Relaxed structures from a DFT study of these cases:
- MoF6 adsorbed on a full inhibitor layer of trimethoxy(propyl)silane (bound by Si(nPr)(OMe)3 + H* → SiC5H13O2* + CH4O; 2.8 per nm²) on amorphous SiO2 with 4.1 OH per nm²
- the reaction O-[C5H13O2Si]* + MoF6 → O-MoF5* + [C5H13O2Si]F at a full inhibitor layer of trimethoxy(propyl)silane (bound by Si(nPr)(OMe)3 + H* → SiC5H13O2* + CH4O; 2.8 per nm²) on amorphous SiO2 with 4.1 OH per nm²
- the reaction MoF6 → MoF5* + F* at a full inhibitor layer of trimethoxy(propyl)silane (bound by Si(nPr)(OMe)3 + H* → SiC5H13O2* + CH4O; 2.8 per nm²) on amorphous SiO2 with 4.1 OH per nm²
- the reaction O-H* + MoF6 → O-MoF5* + HF at a full inhibitor layer of trimethoxy(propyl)silane (bound by Si(nPr)(OMe)3 + H* → SiC5H13O2* + CH4O; 2.8 per nm²) on amorphous SiO2 with 4.1 OH per nm²
- MoF6 adsorbed on a full inhibitor layer of trimethoxy(propyl)silane (bound by Si(nPr)(OMe)3 + H* → SiC5H13O2* + CH4O; 2.8 per nm²), less one molecule per cell, on amorphous SiO2 with 4.1 OH per nm²
- the reaction MoF6 → MoF5* + F* at a full inhibitor layer of trimethoxy(propyl)silane (bound by Si(nPr)(OMe)3 + H* → SiC5H13O2* + CH4O; 2.8 per nm²), less one molecule per cell, on amorphous SiO2 with 4.1 OH per nm²
- the reaction O-H* + MoF6 → O-MoF5* + HF at a full inhibitor layer of trimethoxy(propyl)silane (bound by Si(nPr)(OMe)3 + H* → SiC5H13O2* + CH4O; 2.8 per nm²), less one molecule per cell, on amorphous SiO2 with 4.1 OH per nm²
- the reaction O-[C5H13O2Si]* + MoF6 → O-MoF5* + [C5H13O2Si]F at a full inhibitor layer of trimethoxy(propyl)silane (bound by Si(nPr)(OMe)3 + H* → SiC5H13O2* + CH4O; 2.8 per nm²), less one molecule per cell, on amorphous SiO2 with 4.1 OH per nm²

They can include metastable forms and reference structures, such as a clean host or a free molecule. Learned potentials proposed many of the starting structures, and made any amorphous part.

A slab (C20F6H60MoO68Si33), relaxed in r2SCAN+rVV10 with the first 34 atoms held:
188
Lattice="12.0481 0 0 -0.1842 12.0409 0 0 0 30" pbc="T T F"
H 6.495 8.504 6
H 1.397 2.37 6.221
H 5.891 4.253 6.189
H 11.44 11.547 6.236
O 0.269 11.591 6.618
O 0.771 2.226 6.933
O 8.161 3.645 7.092
H 10.633 4.226 7.212
Si 6.606 3.958 7.436
Si 6.571 8.685 7.449
Si 0.771 0.764 7.654
O 7.192 10.182 7.744
H 2.94 4.14 7.884
Si 9.444 3.98 8.027
O 5.941 2.668 8.148
O 7.549 7.546 8.092
O 5.076 8.57 8.086
O 2.237 0.405 8.21
O 6.488 5.182 8.481
O 9.145 0.083 8.704
O 11.695 0.874 8.784
O 9.067 5.368 8.81
O 3.884 10.753 8.875
O 9.703 2.679 8.951
Si 7.654 6.183 8.968
Si 7.948 10.878 9.001
Si 3.326 0.06 9.346
Si 10.2 1.178 9.301
Si 4.285 9.267 9.312
O 8.806 9.659 9.647
O 2.968 8.441 9.835
O 6.863 11.426 10.101
O 5.329 9.28 10.562
O 2.308 11.819 10.685
Si 3.013 4.301 9.327
O 3.038 5.897 9.462
O 4.47 1.16 9.659
Si 5.357 2.512 9.658
O 4.371 3.736 9.993
O 1.787 3.616 10.139
O 7.302 6.469 10.513
Si 2.859 7.023 10.574
O 6.536 2.619 10.768
O 10.353 1.108 10.905
Si 9.188 9.476 11.22
O 1.411 6.777 11.269
O 10.657 10.046 11.506
O 11.733 3.294 11.57
O 4.129 7.042 11.597
O 9.033 3.178 11.732
Si 1.301 3.328 11.659
O 9.015 7.96 11.733
Si 7.106 11.484 11.717
Si 10.446 2.381 11.92
Si 4.987 8.4 11.92
Si 7.601 2.447 11.973
Si 7.679 7.063 11.962
Si 1.983 0.304 12.118
O 7.936 0.869 12.061
O 8.16 10.346 12.102
O 1.966 1.936 12.197
O 0.3 11.843 12.354
O 6.415 7.942 12.527
O 1.744 4.576 12.636
Si 1.196 6.115 12.739
Si 11.379 10.651 12.818
O 5.886 11.285 12.769
O 4.012 9.275 12.871
O 7.999 5.892 13.003
O 2.727 11.633 13.24
O 10.707 1.86 13.417
O 7.049 2.835 13.443
O 11.746 6.08 13.358
O 0.189 9.384 13.356
O 1.939 7.209 13.701
Si 3.34 10.301 13.929
O 10.334 11.317 13.881
Si 1.118 8.493 14.333
H 5.4 4.838 14.438
Si 5.898 11.358 14.413
Si 10.226 0.766 14.504
H 4.414 3.359 14.525
O 9.255 4.161 14.524
Si 8.57 5.638 14.502
Si 7.306 1.983 14.82
H 3.654 4.941 14.773
O 9.719 6.759 14.83
O 2.267 9.498 14.845
O 6.142 0.85 14.867
O 8.685 1.118 14.856
H 1.143 2.311 14.883
C 4.561 4.359 14.946
Si 11.299 6.481 14.89
H 4.435 7.697 14.88
O 4.477 10.796 14.947
H 10.049 4.054 15.06
O 7.028 10.434 15.103
H 2.661 1.466 15.29
H 9.746 9.292 15.344
O 0.098 7.794 15.385
O 7.397 5.724 15.591
C 1.907 2.172 15.655
H 2.39 3.132 15.842
H 7.005 6.612 15.757
O 11.052 0.967 15.865
O 11.644 5.239 15.879
C 4.767 7.716 15.919
O 6.16 8.019 15.974
O 7.082 2.908 16.103
O 4.787 4.308 16.351
H 4.617 6.726 16.352
Si 6.893 9.428 16.402
C 9.615 9.47 16.409
H 4.177 8.45 16.47
H 9.682 10.544 16.597
O 0.434 11.151 16.606
O 1.337 1.722 16.875
O 8.369 8.951 16.857
Si 0.132 0.633 16.993
H 2.304 6.574 17.042
H 10.406 8.958 16.955
Si 5.911 3.416 17.138
H 4.79 1.236 17.225
H 9.432 2.596 17.227
H 9.025 4.321 17.235
H 2.347 10.635 17.234
H 1.104 9.371 17.372
Si 11.641 5.151 17.531
C 1.299 10.439 17.48
H 4.931 10.323 17.613
H 9.052 0.196 17.756
C 9.519 3.523 17.793
C 6.002 10.218 17.821
H 1.827 4.272 17.851
H 6.104 6.278 17.933
O 10.774 6.485 17.93
H 6.376 11.244 17.92
C 5.15 1.95 17.976
O 10.899 3.799 18.026
C 2.084 6.412 18.104
H 7.816 5.909 18.152
C 1.276 5.123 18.265
H 3.197 2.766 18.357
O 6.536 4.289 18.355
H 1.48 7.271 18.417
H 5.948 1.433 18.528
C 6.81 5.67 18.499
H 1.127 10.719 18.523
H 3.99 5.519 18.579
H 9.005 3.409 18.749
C 9.16 0.042 18.834
C 11.62 0.714 18.755
H 3.964 7.278 18.774
H 10.647 10.731 18.805
C 4.014 2.326 18.932
C 3.379 6.365 18.899
H 3.137 0.35 19.044
H 11.272 1.73 18.961
H 5.737 8.475 19.073
C 6.217 9.457 19.137
H 8.284 11.296 19.132
H 9.756 7.668 19.243
C 10.405 11.717 19.214
H 0.495 0.613 19.34
H 8.851 0.969 19.324
H 1.153 4.895 19.332
C 10.348 6.752 19.257
H 7.284 9.253 19.271
H 4.36 3.098 19.627
H 6.72 5.922 19.559
H 9.731 5.935 19.644
C 3.476 1.14 19.721
H 11.203 6.89 19.926
H 3.173 6.241 19.966
F 2.53 9.15 19.955
H 4.62 10.424 20.234
C 5.683 10.208 20.349
H 10.457 11.609 20.303
H 4.247 0.716 20.368
H 2.631 1.43 20.35
F -0.015 9.201 20.356
H 6.197 11.166 20.468
H 5.818 9.636 21.269
Mo 1.46 9.194 21.442
F 1.487 11.024 21.399
F 1.388 7.362 21.46
F 2.947 9.166 22.506
F 0.386 9.251 22.921

A slab (C20F6H60MoO68Si33), relaxed in r2SCAN+rVV10 with the first 34 atoms held:
188
Lattice="12.0481 0 0 -0.1842 12.0409 0 0 0 30" pbc="T T F"
H 6.495 8.504 6
H 1.397 2.37 6.221
H 5.891 4.253 6.189
H 11.44 11.547 6.236
O 0.269 11.591 6.618
O 0.771 2.226 6.933
O 8.161 3.645 7.092
H 10.633 4.226 7.212
Si 6.606 3.958 7.436
Si 6.571 8.685 7.449
Si 0.771 0.764 7.654
O 7.192 10.182 7.744
H 2.94 4.14 7.884
Si 9.444 3.98 8.027
O 5.941 2.668 8.148
O 7.549 7.546 8.092
O 5.076 8.57 8.086
O 2.237 0.405 8.21
O 6.488 5.182 8.481
O 9.145 0.083 8.704
O 11.695 0.874 8.784
O 9.067 5.368 8.81
O 3.884 10.753 8.875
O 9.703 2.679 8.951
Si 7.654 6.183 8.968
Si 7.948 10.878 9.001
Si 3.326 0.06 9.346
Si 10.2 1.178 9.301
Si 4.285 9.267 9.312
O 8.806 9.659 9.647
O 2.968 8.441 9.835
O 6.863 11.426 10.101
O 5.329 9.28 10.562
O 2.308 11.819 10.685
Si 3.015 4.301 9.327
O 3.04 5.896 9.46
O 4.47 1.16 9.659
Si 5.358 2.512 9.658
O 4.372 3.736 9.993
O 1.789 3.616 10.14
O 7.302 6.468 10.513
Si 2.859 7.022 10.572
O 6.535 2.616 10.771
O 10.352 1.109 10.905
Si 9.185 9.475 11.221
O 1.411 6.774 11.265
O 10.653 10.045 11.506
O 11.734 3.294 11.569
O 4.128 7.041 11.596
O 9.032 3.178 11.734
Si 1.302 3.328 11.659
O 9.013 7.959 11.735
Si 7.105 11.485 11.716
Si 10.446 2.382 11.919
Si 4.987 8.399 11.921
Si 7.6 2.446 11.977
Si 7.678 7.061 11.963
Si 1.983 0.303 12.118
O 7.937 0.868 12.065
O 8.155 10.344 12.102
O 1.967 1.936 12.198
O 0.298 11.845 12.351
O 6.414 7.942 12.527
O 1.746 4.575 12.636
Si 1.197 6.114 12.736
Si 11.378 10.653 12.815
O 5.876 11.29 12.759
O 4.011 9.272 12.873
O 7.994 5.889 13.005
O 2.724 11.63 13.24
O 10.707 1.861 13.417
O 7.05 2.833 13.448
O 11.748 6.078 13.354
O 0.19 9.388 13.354
O 1.94 7.212 13.696
Si 3.339 10.299 13.93
O 10.334 11.319 13.879
Si 1.118 8.493 14.329
Si 5.896 11.356 14.402
Si 10.228 0.767 14.503
H 4.415 3.358 14.543
O 9.258 4.159 14.525
H 5.384 4.847 14.455
Si 8.57 5.635 14.503
Si 7.307 1.98 14.825
H 3.638 4.93 14.796
O 9.72 6.757 14.822
O 2.265 9.498 14.848
O 6.147 0.844 14.867
O 8.688 1.12 14.862
H 1.15 2.317 14.908
Si 11.3 6.478 14.886
H 4.379 7.657 14.906
O 4.478 10.795 14.946
C 4.552 4.359 14.965
H 10.043 4.054 15.074
O 7.031 10.423 15.071
H 2.656 1.437 15.284
H 9.781 9.322 15.323
O 0.097 7.792 15.379
O 7.402 5.716 15.597
C 1.918 2.148 15.67
H 6.992 6.599 15.746
O 11.058 0.967 15.861
H 2.418 3.094 15.877
O 11.649 5.237 15.878
C 4.745 7.707 15.933
O 6.141 8.005 15.932
O 7.076 2.899 16.112
O 4.784 4.308 16.369
H 4.603 6.733 16.403
Si 6.9 9.401 16.357
C 9.613 9.468 16.388
H 4.177 8.463 16.477
H 9.637 10.539 16.604
O 0.39 11.118 16.627
O 8.373 8.892 16.782
O 1.349 1.679 16.884
H 10.405 8.97 16.942
Si 0.123 0.614 16.998
Si 5.899 3.397 17.147
H 2.249 6.758 17.135
H 4.749 1.232 17.194
H 9.48 2.624 17.239
H 9.032 4.339 17.242
H 2.267 10.555 17.323
H 1.002 9.307 17.361
Si 11.636 5.206 17.533
C 1.206 10.367 17.515
H 4.961 10.291 17.595
H 9.04 0.176 17.775
C 9.535 3.552 17.807
H 1.862 4.407 17.85
C 6.034 10.183 17.793
H 6.093 6.241 17.942
O 10.754 6.547 17.856
H 6.408 11.207 17.91
C 5.127 1.921 17.959
O 10.903 3.863 18.068
H 7.802 5.88 18.204
C 2.022 6.544 18.186
C 1.267 5.217 18.286
H 3.187 2.749 18.399
O 6.523 4.255 18.374
H 5.926 1.38 18.484
C 6.787 5.636 18.526
H 1.379 7.364 18.525
H 0.991 10.614 18.56
H 3.953 5.711 18.68
C 11.607 0.725 18.756
H 9.008 3.425 18.753
C 9.151 0.051 18.857
H 11.256 1.745 18.938
C 4.009 2.281 18.945
H 3.856 7.466 18.907
H 10.641 10.74 18.865
H 3.101 0.316 19.004
C 3.305 6.529 19.003
H 9.573 7.73 19.018
H 5.848 8.381 18.971
C 10.34 6.965 19.146
C 6.257 9.39 19.087
H 8.273 11.314 19.18
C 10.396 11.738 19.246
H 0.483 0.642 19.339
H 8.843 0.991 19.322
H 1.139 4.943 19.341
H 7.331 9.252 19.25
H 6.671 5.888 19.583
C 3.473 1.072 19.701
H 4.377 3.025 19.659
H 9.918 6.134 19.719
H 11.179 7.39 19.706
H 3.086 6.378 20.064
H 4.564 10.223 20.132
F 2.303 9.311 20.22
H 4.255 0.61 20.308
C 5.629 10.059 20.299
H 10.451 11.664 20.336
H 2.651 1.35 20.366
H 6.081 11.038 20.483
H 5.746 9.458 21.203
F 0.876 11.169 21.287
F 0.159 8.698 21.536
Mo 1.683 9.649 21.912
F 3.184 10.614 22.302
F 2.498 8.117 22.494
F 1.039 9.97 23.593

A slab (C20F6H60MoO68Si33), relaxed in r2SCAN+rVV10 with the first 34 atoms held:
188
Lattice="12.0481 0 0 -0.1842 12.0409 0 0 0 30" pbc="T T F"
H 6.495 8.504 6
H 1.397 2.37 6.221
H 5.891 4.253 6.189
H 11.44 11.547 6.236
O 0.269 11.591 6.618
O 0.771 2.226 6.933
O 8.161 3.645 7.092
H 10.633 4.226 7.212
Si 6.606 3.958 7.436
Si 6.571 8.685 7.449
Si 0.771 0.764 7.654
O 7.192 10.182 7.744
H 2.94 4.14 7.884
Si 9.444 3.98 8.027
O 5.941 2.668 8.148
O 7.549 7.546 8.092
O 5.076 8.57 8.086
O 2.237 0.405 8.21
O 6.488 5.182 8.481
O 9.145 0.083 8.704
O 11.695 0.874 8.784
O 9.067 5.368 8.81
O 3.884 10.753 8.875
O 9.703 2.679 8.951
Si 7.654 6.183 8.968
Si 7.948 10.878 9.001
Si 3.326 0.06 9.346
Si 10.2 1.178 9.301
Si 4.285 9.267 9.312
O 8.806 9.659 9.647
O 2.968 8.441 9.835
O 6.863 11.426 10.101
O 5.329 9.28 10.562
O 2.308 11.819 10.685
Si 3.015 4.303 9.328
O 3.034 5.898 9.467
O 4.47 1.161 9.66
Si 5.36 2.513 9.661
O 4.374 3.739 9.992
O 1.791 3.62 10.145
O 7.302 6.468 10.513
Si 2.857 7.025 10.578
O 6.533 2.622 10.779
O 10.35 1.107 10.905
Si 9.184 9.473 11.221
O 1.412 6.785 11.281
O 10.653 10.044 11.494
O 11.733 3.293 11.563
O 4.127 7.045 11.601
O 9.037 3.175 11.74
Si 1.3 3.333 11.663
O 9.014 7.957 11.735
Si 7.105 11.483 11.717
Si 10.451 2.377 11.921
Si 4.989 8.401 11.923
Si 7.604 2.446 11.981
Si 7.677 7.059 11.963
Si 1.981 0.311 12.111
O 7.936 0.867 12.06
O 8.157 10.343 12.104
O 1.971 1.943 12.201
O 0.292 11.862 12.327
O 6.417 7.946 12.525
O 1.729 4.581 12.646
Si 1.184 6.121 12.748
Si 11.395 10.651 12.792
O 5.88 11.288 12.767
O 4.017 9.267 12.887
O 7.982 5.885 13.007
O 2.715 11.623 13.227
O 0.239 9.396 13.296
O 10.726 1.849 13.413
O 11.728 6.098 13.355
O 7.077 2.825 13.464
O 1.929 7.205 13.724
Si 3.333 10.301 13.929
O 10.37 11.298 13.883
Si 1.115 8.509 14.322
Si 5.891 11.354 14.411
Si 10.265 0.75 14.5
O 9.285 4.191 14.534
Si 8.555 5.646 14.508
H 4.527 3.258 14.608
H 5.324 4.844 14.554
O 8.718 1.074 14.843
Si 7.354 1.956 14.828
O 9.682 6.802 14.817
O 6.173 0.84 14.878
H 1.619 1.946 14.943
H 3.588 4.721 14.947
Si 11.263 6.525 14.874
O 2.26 9.509 14.856
O 4.459 10.82 14.947
H 4.216 7.532 15.003
C 4.566 4.251 15.069
O 6.992 10.394 15.096
H 10.005 4.092 15.168
O 0.05 7.851 15.351
H 9.723 9.43 15.374
H 2.745 0.712 15.57
O 7.392 5.712 15.609
H 6.929 6.575 15.715
C 2.217 1.639 15.808
O 11.097 0.964 15.857
O 11.58 5.329 15.917
O 6.041 7.963 15.866
H 2.955 2.414 16.014
C 4.657 7.631 15.996
O 7.188 2.864 16.132
Si 6.816 9.332 16.343
C 9.498 9.5 16.436
O 4.847 4.176 16.462
H 4.578 6.673 16.513
H 4.114 8.397 16.552
O 8.294 8.801 16.741
H 9.424 10.556 16.712
O 0.247 11.008 16.695
H 2.269 5.609 16.885
Si 0.088 0.537 17.039
O 1.411 1.486 16.967
H 10.311 9.046 17.001
H 4.979 1.077 17.21
Si 6.013 3.296 17.196
H 1.939 3.949 17.331
H 2.098 10.31 17.331
H 9.598 2.989 17.374
H 9.287 4.733 17.435
Si -0.034 5.29 17.52
H 0.731 9.185 17.508
C 1.776 4.987 17.644
C 1.038 10.23 17.587
H 4.91 10.328 17.558
H 8.927 0.41 17.729
C 5.943 10.061 17.804
C 5.31 1.776 17.987
C 9.751 3.896 17.964
H 7.339 6.101 18.05
H 6.433 11.008 18.054
O 11.146 4.091 18.194
O 11.656 6.731 18.208
H 9.607 7.137 18.157
H 3.346 2.561 18.389
O 6.653 4.172 18.406
H 5.602 5.96 18.381
H 6.122 1.27 18.526
C 6.589 5.566 18.638
H 0.903 10.556 18.622
C 9.013 0.353 18.819
C 11.533 0.754 18.774
H 5.406 8.209 18.779
H 3.269 0.106 18.903
H 11.301 1.813 18.925
C 4.154 2.081 18.945
H 9.242 3.782 18.921
C 10.433 7.039 18.869
H 10.35 10.873 18.931
H 3.479 4.986 18.955
C 2.413 5.226 19.016
C 5.981 9.112 19.011
H 8.809 1.353 19.21
H 7.01 8.778 19.183
H 8.045 11.728 19.186
H 2.348 6.29 19.259
C 10.2 11.905 19.265
H 0.38 0.58 19.386
H 10.558 7.994 19.382
C 3.61 0.841 19.639
H 10.184 6.272 19.608
H 4.484 2.804 19.698
H 6.768 5.742 19.701
F 2.222 8.657 19.765
H 1.77 3.342 19.876
C 1.768 4.405 20.127
H 4.403 10.084 20.127
H 4.377 0.368 20.255
H 2.764 1.082 20.288
H 0.727 4.697 20.284
C 5.429 9.744 20.281
H 10.217 11.867 20.359
H 6.019 10.617 20.573
F 0.017 9.628 20.737
H 2.298 4.532 21.073
H 5.434 9.039 21.116
F 0.632 7.179 21.203
Mo 1.484 8.778 21.438
F 2.294 10.404 21.66
F 2.942 7.918 22.129
F 0.773 8.917 23.118

A slab (C20H60O68Si33), relaxed in r2SCAN+rVV10 with the first 34 atoms held:
181
Lattice="12.0481 0 0 -0.1842 12.0409 0 0 0 30" pbc="T T F"
H 6.495 8.504 6
H 1.397 2.37 6.221
H 5.891 4.253 6.189
H 11.44 11.547 6.235
O 0.269 11.591 6.618
O 0.771 2.226 6.933
O 8.161 3.645 7.092
H 10.633 4.226 7.212
Si 6.606 3.958 7.436
Si 6.571 8.685 7.449
Si 0.771 0.764 7.654
O 7.192 10.182 7.744
H 2.94 4.14 7.884
Si 9.444 3.98 8.027
O 5.941 2.668 8.148
O 7.549 7.546 8.092
O 5.076 8.57 8.086
O 2.237 0.405 8.21
O 6.488 5.182 8.481
O 9.145 0.083 8.704
O 11.695 0.874 8.784
O 9.067 5.368 8.81
O 3.884 10.753 8.875
O 9.703 2.679 8.951
Si 7.654 6.183 8.968
Si 7.948 10.878 9.001
Si 3.326 0.06 9.346
Si 10.2 1.178 9.301
Si 4.285 9.267 9.312
O 8.806 9.659 9.647
O 2.968 8.441 9.835
O 6.863 11.426 10.101
O 5.329 9.28 10.562
O 2.308 11.819 10.685
Si 3.015 4.3 9.327
O 3.04 5.896 9.461
O 4.47 1.16 9.659
Si 5.359 2.511 9.659
O 4.374 3.736 9.993
O 1.791 3.615 10.142
O 7.301 6.468 10.512
Si 2.86 7.022 10.572
O 6.535 2.615 10.774
O 10.353 1.107 10.905
Si 9.185 9.474 11.221
O 1.412 6.776 11.267
O 10.653 10.044 11.503
O 11.735 3.291 11.571
O 4.129 7.041 11.597
O 9.035 3.174 11.738
Si 1.303 3.327 11.662
O 9.014 7.958 11.733
Si 7.105 11.484 11.717
Si 10.449 2.377 11.924
Si 4.988 8.399 11.92
Si 7.603 2.444 11.979
Si 7.678 7.06 11.962
Si 1.981 0.303 12.117
O 7.939 0.865 12.065
O 8.154 10.341 12.102
O 1.967 1.935 12.201
O 0.297 11.845 12.348
O 6.415 7.941 12.527
O 1.743 4.575 12.638
Si 1.196 6.115 12.736
Si 11.381 10.649 12.812
O 5.877 11.29 12.762
O 4.014 9.27 12.876
O 7.993 5.887 13.002
O 2.722 11.626 13.236
O 11.744 6.084 13.35
O 0.198 9.386 13.342
O 10.714 1.853 13.42
O 7.056 2.828 13.452
O 1.94 7.209 13.699
Si 3.338 10.298 13.929
O 10.34 11.309 13.882
Si 1.118 8.494 14.327
Si 5.896 11.355 14.406
Si 10.24 0.759 14.508
O 9.264 4.161 14.52
H 5.353 4.867 14.458
Si 8.569 5.634 14.5
H 4.463 3.332 14.562
Si 7.32 1.975 14.829
H 3.608 4.862 14.824
O 9.714 6.761 14.822
O 2.264 9.499 14.849
O 6.157 0.842 14.874
O 8.7 1.113 14.866
Si 11.295 6.484 14.881
H 4.366 7.627 14.895
O 4.473 10.802 14.945
H 1.281 2.441 15.046
C 4.553 4.34 14.981
H 10.046 4.059 15.074
O 7.023 10.415 15.079
H 2.539 1.2 15.298
H 9.751 9.333 15.35
O 0.09 7.8 15.373
O 7.401 5.712 15.594
H 6.985 6.593 15.739
C 1.998 2.03 15.765
O 11.075 0.949 15.865
O 11.646 5.244 15.872
C 4.729 7.687 15.922
O 6.123 7.995 15.921
H 2.716 2.806 16.03
O 7.099 2.895 16.117
O 4.808 4.306 16.382
H 4.592 6.716 16.4
Si 6.872 9.392 16.362
C 9.583 9.465 16.417
H 4.155 8.444 16.459
H 9.608 10.533 16.647
O 0.357 11.072 16.665
O 8.342 8.887 16.806
Si 0.103 0.572 17.032
O 1.349 1.616 16.959
H 10.375 8.959 16.965
H 4.763 1.243 17.213
H 9.518 2.655 17.193
Si 5.929 3.398 17.156
H 9.074 4.372 17.247
H 2.233 6.861 17.188
H 0.991 9.251 17.345
H 2.236 10.519 17.363
Si 11.676 5.203 17.526
C 1.177 10.307 17.54
H 4.901 10.252 17.558
H 1.937 4.453 17.684
H 8.973 0.218 17.753
C 9.572 3.566 17.79
C 5.97 10.163 17.784
H 6.142 6.242 17.913
O 10.819 6.551 17.886
H 6.32 11.193 17.913
C 5.15 1.931 17.975
O 10.939 3.866 18.07
C 1.333 5.193 18.221
H 7.841 5.885 18.23
C 2.039 6.551 18.221
H 3.233 2.816 18.417
O 6.56 4.26 18.377
H 5.941 1.381 18.503
C 6.817 5.643 18.524
H 4.006 5.746 18.606
H 1.377 7.317 18.641
H 0.948 10.511 18.592
H 9.038 3.411 18.728
C 9.068 0.105 18.837
C 11.551 0.689 18.779
H 5.849 8.334 18.93
H 10.509 10.734 18.87
H 3.065 0.378 18.971
H 11.241 1.72 18.968
C 4.036 2.309 18.958
C 3.34 6.513 19.007
H 3.859 7.473 18.977
H 9.588 7.671 19.06
C 6.174 9.368 19.081
H 1.256 4.814 19.248
C 10.384 6.935 19.18
H 8.155 11.404 19.165
C 10.294 11.74 19.248
H 8.795 1.063 19.285
H 7.245 9.306 19.303
H 0.416 0.562 19.375
H 6.669 5.905 19.575
C 3.455 1.106 19.687
H 4.423 3.03 19.686
H 9.993 6.08 19.741
H 11.204 7.385 19.749
H 3.149 6.269 20.056
H 4.36 10.03 20.067
H 4.216 0.607 20.291
H 2.637 1.398 20.35
C 5.433 9.968 20.266
H 10.326 11.662 20.34
H 5.785 10.983 20.468
H 5.575 9.376 21.172

A slab (C20F6H60MoO68Si33), relaxed in r2SCAN+rVV10 with the first 34 atoms held:
188
Lattice="12.0481 0 0 -0.1842 12.0409 0 0 0 30" pbc="T T F"
H 6.495 8.504 6
H 1.397 2.37 6.221
H 5.891 4.253 6.189
H 11.44 11.547 6.235
O 0.269 11.591 6.618
O 0.771 2.226 6.933
O 8.161 3.645 7.092
H 10.633 4.226 7.212
Si 6.606 3.958 7.436
Si 6.571 8.685 7.449
Si 0.771 0.764 7.654
O 7.192 10.182 7.744
H 2.94 4.14 7.884
Si 9.444 3.98 8.027
O 5.941 2.668 8.148
O 7.549 7.546 8.092
O 5.076 8.57 8.086
O 2.237 0.405 8.21
O 6.488 5.182 8.481
O 9.145 0.083 8.704
O 11.695 0.874 8.784
O 9.067 5.368 8.81
O 3.884 10.753 8.875
O 9.703 2.679 8.951
Si 7.654 6.183 8.968
Si 7.948 10.878 9.001
Si 3.326 0.06 9.346
Si 10.2 1.178 9.301
Si 4.285 9.267 9.312
O 8.806 9.659 9.647
O 2.968 8.441 9.835
O 6.863 11.426 10.101
O 5.329 9.28 10.562
O 2.308 11.819 10.685
Si 2.994 4.303 9.331
O 2.972 5.896 9.485
O 4.471 1.167 9.662
Si 5.356 2.524 9.665
O 4.365 3.749 9.987
O 1.775 3.596 10.136
O 7.35 6.423 10.551
Si 2.831 7.032 10.597
O 6.534 2.656 10.793
O 10.327 1.086 10.903
Si 9.209 9.473 11.219
O 1.406 6.805 11.348
O 10.694 10.012 11.478
O 11.76 3.247 11.629
O 4.128 7.036 11.587
Si 1.334 3.331 11.676
Si 7.115 11.478 11.7
O 9.065 3.181 11.777
O 9.004 7.964 11.751
Si 10.467 2.329 11.933
Si 4.958 8.412 11.912
Si 7.602 2.469 12
Si 7.662 7.081 12.003
Si 1.985 0.316 12.114
O 7.88 0.883 12.102
O 8.214 10.389 12.088
O 2.023 1.947 12.199
O 0.276 11.913 12.319
O 6.398 7.988 12.497
O 1.801 4.589 12.622
O 5.851 11.184 12.656
Si 1.254 6.126 12.83
Si 11.412 10.66 12.776
O 3.955 9.261 12.855
O 7.882 6.019 13.204
O 2.715 11.635 13.234
O 0.351 9.464 13.251
O 10.621 1.816 13.437
O 7.164 2.92 13.499
O 11.873 6.004 13.574
H 9.368 3.9 13.797
O 1.999 7.258 13.753
O 10.333 11.268 13.838
Si 3.353 10.317 13.927
Si 1.18 8.575 14.323
Si 5.913 11.342 14.289
H 4.124 3.674 14.429
Si 10.224 0.683 14.538
O 6.139 0.866 14.567
H 1.173 2.318 14.643
Si 8.646 5.804 14.631
O 9.265 4.296 14.67
O 9.818 6.906 14.722
H 5.806 8.414 14.681
Si 7.302 1.938 14.814
H -0.036 3.613 14.807
H 5.537 4.694 14.793
H 3.568 1.466 14.932
O 2.302 9.571 14.909
O 7.123 10.536 14.94
O 4.535 10.786 14.893
O 8.703 1.131 14.956
Si 11.366 6.614 15.035
C 4.528 4.425 15.117
H 3.894 5.313 15.071
C 0.861 3.176 15.246
H 1.66 3.918 15.234
O 0.09 8.018 15.355
H 5.713 6.946 15.66
C 5.78 8.029 15.695
O 11.191 0.783 15.805
H 3.011 0.197 16.033
C 3.385 1.217 15.981
O 7.757 5.944 15.98
O 6.839 2.695 16.186
H 4.925 8.43 16.239
O 11.683 5.66 16.28
H 2.315 6.407 16.322
H 2.639 1.889 16.401
O 7.013 8.37 16.351
O 4.53 3.958 16.458
Si 7.454 9.998 16.458
O 0.645 2.797 16.593
O 9.03 10.313 16.563
O 4.586 1.279 16.739
Si 5.351 2.681 17.037
H 9.668 3.022 16.999
H 0.858 11.254 17.001
Si 11.605 1.696 17.118
H 7.533 3.762 17.053
F 9.292 7.769 17.079
C 2.205 6.159 17.385
H 4.432 10.277 17.416
H 2.706 5.191 17.504
H 10.7 9.539 17.478
H 6.331 11.881 17.511
Si 0.385 5.991 17.729
C 9.913 10.264 17.681
H 8.901 0.662 17.793
C 10.106 2.47 17.841
F 6.147 6.423 17.845
Mo 7.984 6.654 17.756
C 6.487 10.834 17.8
H 10.348 11.25 17.816
F 7.63 4.273 17.868
F 9.537 5.653 17.887
H 3.951 7.321 17.875
C 0.947 11.663 18.013
H 2.438 8.198 18.061
O 0.269 0.73 18.214
C 2.921 7.227 18.224
C 5.152 10.219 18.238
H 1.984 11.955 18.195
O 11.861 7.413 18.289
C 9.079 1.512 18.461
H 8.124 2.032 18.546
H 5.299 9.158 18.462
H 10.381 3.251 18.552
H 9.392 9.979 18.597
H 0.674 10.878 18.722
H 7.161 10.868 18.666
H 1.42 3.349 18.849
O -0.004 4.858 18.823
F 7.719 8.232 18.751
C 5.487 2.755 18.875
H 3.462 1.984 19.091
H 6.005 1.85 19.216
H 6.065 3.605 19.23
H 3.593 3.727 19.17
H 4.385 11.972 19.246
C 4.078 2.8 19.485
C 0.811 3.944 19.53
F 7.897 6.027 19.503
H 10.269 7.979 19.467
C 4.574 10.918 19.46
C 11.304 7.65 19.57
C 2.947 6.914 19.713
H 10.434 0.501 19.835
C 9.475 1.02 19.848
H 3.63 10.463 19.771
H 3.473 5.975 19.903
H 0.158 3.27 20.088
H 1.938 6.824 20.126
H 11.872 8.442 20.066
H 1.463 4.463 20.238
H 11.321 6.751 20.19
H 8.723 0.34 20.255
H 3.463 7.697 20.274
H 5.265 10.863 20.305
H 9.565 1.864 20.537
C 4.109 2.729 21.005
H 4.571 1.798 21.34
H 3.103 2.775 21.428
H 4.69 3.556 21.419
